Relaxed structures: HfB2 on InGaAs2(110)

The contact is strained to fit the semiconductor's face, in one or more orientations, and the learned potential PET-MAD chose the terminations. DFT then relaxed each cell, with the semiconductor's middle held.

A periodic cell with two interfaces (As52B90Ga24Hf54In24), relaxed in r2SCAN:
244
Lattice="8.3083 5.9201 0 -8.3083 5.9201 0 -7.0206 -0.0877 41.35" pbc="T T T"
As -2.077 1.363 1.038
Ga -8.308 5.92 1.038
Ga -4.154 5.92 1.038
Ga 0 5.92 1.038
Ga 4.154 5.92 1.038
As -6.231 7.283 1.038
As -2.077 7.283 1.038
As 2.077 7.283 1.038
In -2.077 2.96 3.116
In 2.077 2.96 3.116
As -4.154 4.557 3.116
As 0 4.557 3.116
As 4.154 4.557 3.116
In -2.077 8.88 3.116
In 2.077 8.88 3.116
As 0 10.478 3.116
As -2.077 1.363 5.193
Ga -8.308 5.92 5.193
Ga -4.154 5.92 5.193
Ga 0 5.92 5.193
Ga 4.154 5.92 5.193
As -6.231 7.283 5.193
As -2.077 7.283 5.193
As 2.077 7.283 5.193
In 2.058 3.027 7.213
As 4.189 4.519 7.204
As 0.023 10.43 7.185
In -2.088 2.974 7.262
As -4.164 4.576 7.324
As -0.021 4.576 7.263
In -2.041 8.83 7.329
In 2.107 8.823 7.313
Ga 4.232 5.868 9.249
As -6.304 7.29 9.222
As -2.02 1.335 9.294
Ga -8.284 5.743 9.323
Ga 0.075 5.865 9.382
Ga -4.189 5.998 9.409
As -2.013 7.276 9.509
As 2.13 7.292 9.477
In 0.943 9.57 10.969
In -2.61 3.022 11.323
In -3.674 10.239 11.446
In -6.216 8.445 11.54
As 0.109 4.81 11.787
As -4.576 5.529 11.928
As -1.785 7.721 12.123
As -9.068 6.327 12.381
As 2.928 7.006 12.38
Hf -2.197 5.365 13.638
Hf 0.533 7.258 13.634
Hf -3.093 0.73 13.729
Hf -0.33 2.743 13.711
Hf -4.928 3.408 13.676
Hf 2.363 4.681 13.699
Hf -6.74 5.993 13.703
Hf -4.046 7.919 13.678
Hf -1.256 9.92 13.687
B -2.643 3.046 14.607
B -7.249 3.691 14.591
B -9.093 6.331 14.626
B 2.884 6.968 14.63
B -6.36 8.292 14.636
B -3.577 10.262 14.591
B 0.121 5.018 14.689
B -4.479 5.689 14.705
B -1.745 7.629 14.662
B -1.719 1.73 15.504
B 1.037 3.699 15.526
B -3.562 4.364 15.508
B -8.169 5.002 15.492
B 3.811 5.653 15.495
B -0.812 6.319 15.51
B -5.418 6.983 15.528
B 1.964 8.297 15.481
B -2.657 8.945 15.494
Hf -4.032 2.054 16.407
Hf -1.265 4.027 16.418
Hf -5.868 4.676 16.416
Hf 1.499 5.995 16.421
Hf -3.11 6.652 16.427
Hf -7.719 7.312 16.422
Hf -0.343 8.622 16.401
Hf -4.961 9.281 16.412
Hf -2.184 11.248 16.408
B -1.721 1.716 17.337
B -8.184 5.009 17.332
B 3.814 5.664 17.33
B 1.971 8.293 17.331
B -2.65 8.955 17.338
B 1.045 3.691 17.355
B -3.566 4.348 17.351
B -0.804 6.326 17.351
B -5.42 6.986 17.355
B -2.646 3.033 18.25
B -7.26 3.69 18.237
B -9.108 6.32 18.245
B 2.892 6.979 18.241
B -1.723 7.638 18.249
B -3.572 10.268 18.24
B 0.12 5.007 18.254
B -4.492 5.663 18.255
B -6.339 8.298 18.258
Hf -3.107 0.729 19.149
Hf -1.262 9.94 19.148
Hf -0.34 2.7 19.158
Hf -4.955 3.36 19.155
Hf 2.43 4.678 19.155
Hf -2.185 5.334 19.162
Hf -6.803 5.993 19.155
Hf 0.585 7.311 19.153
Hf -4.032 7.966 19.159
B -2.645 3.029 20.065
B -7.263 3.689 20.058
B 0.122 5.005 20.067
B -4.494 5.662 20.067
B -9.109 6.32 20.063
B 2.893 6.979 20.059
B -1.724 7.638 20.063
B -6.34 8.295 20.067
B -3.57 10.27 20.059
B -1.725 1.714 20.975
B -6.339 2.374 20.966
B 1.046 3.688 20.975
B -3.57 4.345 20.973
B -8.187 5.007 20.971
B 3.816 5.662 20.969
B -0.798 6.318 20.972
B -5.416 6.98 20.974
B -2.648 8.952 20.967
Hf -4.032 2.044 21.887
Hf -1.26 4.015 21.89
Hf -5.877 4.678 21.882
Hf -10.493 5.331 21.883
Hf 1.508 5.992 21.88
Hf -3.107 6.647 21.883
Hf -7.723 7.307 21.89
Hf -0.341 8.622 21.88
Hf -4.953 9.283 21.881
B -1.724 1.713 22.794
B -6.341 2.372 22.775
B 1.051 3.689 22.791
B -3.568 4.346 22.785
B -8.188 5.005 22.784
B 3.815 5.661 22.782
B -0.799 6.318 22.782
B -5.412 6.983 22.788
B -2.65 8.95 22.779
B -5.421 1.056 23.684
B -2.646 3.028 23.706
B -7.27 3.691 23.684
B 0.133 4.998 23.701
B -4.487 5.666 23.692
B -9.112 6.32 23.705
B -1.724 7.631 23.688
B -6.336 8.305 23.705
B -3.574 10.263 23.692
Hf -3.121 0.725 24.623
Hf -0.334 2.704 24.632
Hf -4.964 3.358 24.603
Hf -9.585 4.006 24.611
Hf 2.439 4.68 24.63
Hf -2.179 5.334 24.611
Hf -6.797 6.003 24.61
Hf 0.584 7.304 24.6
Hf -4.026 7.967 24.616
B -5.427 1.063 25.511
B -2.652 3.026 25.535
B -7.272 3.681 25.498
B 0.132 5.012 25.529
B -4.486 5.681 25.511
B -9.113 6.316 25.536
B -1.719 7.62 25.515
B -6.313 8.303 25.55
B -3.574 10.258 25.523
B -6.367 2.397 26.397
B -3.576 4.359 26.382
B -8.197 5.002 26.388
B -0.795 6.299 26.417
B -5.408 6.975 26.424
B -10.051 7.624 26.421
B -2.627 8.936 26.418
B -7.245 9.63 26.414
B -4.506 11.579 26.42
Hf -5.893 4.686 27.242
Hf -1.275 4.01 27.312
Hf -10.513 5.293 27.311
Hf 1.535 6.075 27.344
Hf -3.095 6.693 27.347
Hf -7.719 7.294 27.336
Hf -0.355 8.566 27.313
Hf -4.114 2.009 27.351
Hf -4.862 9.257 27.402
As -3.681 4.378 28.582
As -8.119 4.867 28.642
As -7.225 9.669 28.628
As -10.083 7.566 28.693
Ga -11.893 5.17 29.736
As -0.834 7.31 29.741
As -5.207 1.131 29.781
As -4.757 7.595 29.799
Ga 1.068 5.865 30.366
Ga -2.896 6.091 30.398
Ga -7.082 6.579 30.424
In -8.957 8.368 31.636
In -4.972 2.871 31.857
In -9.078 2.98 31.919
As -2.73 4.305 32.035
As -11.099 4.636 32.033
As -6.968 4.578 31.986
In -4.838 8.95 32.096
As -7.124 10.277 32.219
As -4.963 1.32 34.02
As -0.799 7.251 34.011
Ga -7.031 5.833 34.116
Ga -2.836 5.796 34.078
Ga -11.176 5.898 34.142
Ga 1.263 5.885 34.148
As -9.098 7.217 34.057
As -4.922 7.182 34.053
In -9.098 2.872 36.157
In -4.944 2.872 36.157
As -11.175 4.47 36.157
As -7.021 4.47 36.157
As -2.867 4.47 36.157
In -9.098 8.792 36.157
In -4.944 8.792 36.157
As -7.021 10.39 36.157
As -4.944 1.275 38.234
Ga -11.175 5.832 38.234
Ga -7.021 5.832 38.234
Ga -2.867 5.832 38.234
Ga 1.288 5.832 38.234
As -9.098 7.195 38.234
As -4.944 7.195 38.234
As -0.789 7.195 38.234
In -9.098 2.872 40.311
In -4.944 2.872 40.311
As -11.175 4.47 40.311
As -7.021 4.47 40.311
As -2.867 4.47 40.311
In -9.098 8.792 40.311
In -4.944 8.792 40.311
As -7.021 10.39 40.311
